Relaxed structures: I4/mmm SrO2(001) on Fm-3m GeTe(110)

6 cells of SrO2(001) on 3 of GeTe(110), with [100] along [1-1-2]; the film is strained by +3.1% and −2.8% in the plane and +0.1% along its normal. The learned potential PET-MAD placed the film on the substrate, for up to three pairs of terminations. DFT then relaxed up to 6 Å on each side of the interface, with the rest of the substrate held and the rest of the film rigid, and the same atoms of each slab alone.

The strained slab of I4/mmm SrO2(001) alone (72 O and 36 Sr atoms), relaxed in r2SCAN+rVV10:
108
Lattice="4.2036 5.9447 0 -8.4071 5.9447 0 0 0 32" pbc="T T F"
O 1.987 2.872 6.946
O -0.815 4.854 6.946
O 4.089 5.845 6.946
O -3.617 6.836 6.946
O 1.287 7.827 6.946
O -1.515 9.809 6.946
Sr -0.464 2.378 7.746
Sr -3.267 4.36 7.745
Sr 1.637 5.351 7.745
Sr -6.07 6.341 7.746
Sr -1.165 7.332 7.746
Sr -3.968 9.313 7.746
O 1.987 2.874 8.448
O -0.816 4.856 8.447
O 4.089 5.847 8.448
O -3.619 6.837 8.447
O 1.286 7.828 8.448
O -1.517 9.809 8.447
O -0.469 2.383 10.277
O -3.271 4.365 10.277
O 1.633 5.355 10.277
O -6.074 6.346 10.277
O -1.169 7.337 10.277
O -3.971 9.318 10.277
Sr 1.987 2.875 11.014
Sr -0.816 4.857 11.015
Sr 4.088 5.848 11.015
Sr -3.618 6.839 11.015
Sr 1.286 7.829 11.014
Sr -1.516 9.811 11.015
O -0.463 2.378 11.762
O -3.265 4.36 11.762
O 1.639 5.35 11.762
O -6.068 6.341 11.762
O -1.164 7.332 11.762
O -3.966 9.313 11.762
O 1.988 2.874 13.589
O -0.814 4.856 13.589
O 4.09 5.846 13.589
O -3.616 6.837 13.589
O 1.288 7.828 13.589
O -1.515 9.809 13.589
Sr -0.463 2.379 14.338
Sr -3.265 4.36 14.338
Sr 1.639 5.351 14.338
Sr -6.068 6.342 14.338
Sr -1.163 7.333 14.338
Sr -3.966 9.314 14.338
O 1.989 2.873 15.087
O -0.813 4.855 15.087
O 4.091 5.846 15.087
O -3.615 6.837 15.087
O 1.289 7.827 15.087
O -1.514 9.809 15.087
O -0.464 2.379 16.914
O -3.266 4.36 16.914
O 1.638 5.351 16.914
O -6.068 6.342 16.914
O -1.164 7.332 16.914
O -3.967 9.314 16.914
Sr 1.989 2.874 17.663
Sr -0.813 4.856 17.663
Sr 4.091 5.846 17.663
Sr -3.615 6.837 17.663
Sr 1.289 7.828 17.663
Sr -1.514 9.81 17.663
O -0.463 2.378 18.412
O -3.265 4.36 18.412
O 1.639 5.35 18.412
O -6.068 6.341 18.412
O -1.164 7.332 18.412
O -3.966 9.313 18.412
O 1.988 2.874 20.239
O -0.814 4.856 20.239
O 4.09 5.846 20.239
O -3.616 6.837 20.239
O 1.288 7.828 20.239
O -1.515 9.809 20.239
Sr -0.473 2.378 20.979
Sr -3.275 4.36 20.979
Sr 1.629 5.351 20.979
Sr -6.078 6.342 20.979
Sr -1.174 7.332 20.979
Sr -3.976 9.314 20.979
O 1.979 2.875 21.73
O -0.824 4.857 21.73
O 4.081 5.848 21.73
O -3.626 6.838 21.73
O 1.278 7.829 21.73
O -1.524 9.811 21.73
O -0.464 2.377 23.565
O -3.267 4.358 23.565
O 1.637 5.349 23.565
O -6.069 6.34 23.565
O -1.165 7.33 23.565
O -3.967 9.312 23.565
Sr 1.985 2.868 24.278
Sr -0.817 4.849 24.278
Sr 4.087 5.84 24.278
Sr -3.619 6.831 24.278
Sr 1.285 7.822 24.278
Sr -1.518 9.803 24.278
O -0.467 2.371 25.072
O -3.27 4.352 25.072
O 1.635 5.343 25.072
O -6.072 6.334 25.072
O -1.168 7.325 25.072
O -3.97 9.306 25.072
